Relaxed surfaces of LiTe2Cu2SCs3 (Cmcm)

Miller indices refer to the conventional cell with roughly a = 5.6 Å, b = 16.0 Å, c = 16.1 Å. A slab's termination, or an adsorbate's site, needn't be the most stable one. Unless it was free, the lattice is the bulk crystal's, which may come from another functional.

A (010) slab (12 Cs, 8 Cu, 4 Li, 4 S and 8 Te atoms), relaxed in r2SCAN:
36
Lattice="5.6129 0 0 0 16.143 0 0 0 29.8987" pbc="T T F"
Cs 0 4.036 8.291
Te 2.806 1.293 8.725
Te 2.806 6.779 8.725
Cs 0 9.709 8.837
Cs 0 14.506 8.837
S 2.806 12.107 9.412
Cu 2.806 2.759 10.672
Cu 2.806 5.312 10.672
Li 2.806 0.008 10.93
Li 2.806 8.063 10.93
Cu 2.806 10.848 11.153
Cu 2.806 13.367 11.153
S 2.806 4.036 12.406
Cs 0 1.619 13.015
Cs 0 6.452 13.015
Te 2.806 9.398 13.104
Te 2.806 14.816 13.104
Cs 0 12.107 13.686
Cs 2.806 4.036 16.213
Te 0 1.327 16.795
Te 0 6.745 16.795
Cs 2.806 9.691 16.884
Cs 2.806 14.524 16.884
S 0 12.107 17.492
Cu 0 2.776 18.746
Cu 0 5.295 18.746
Li 0 8.08 18.969
Li 0 16.135 18.969
Cu 0 10.831 19.226
Cu 0 13.384 19.226
S 0 4.036 20.487
Cs 2.806 1.637 21.062
Cs 2.806 6.434 21.062
Te 0 9.364 21.174
Te 0 14.85 21.174
Cs 2.806 12.107 21.608
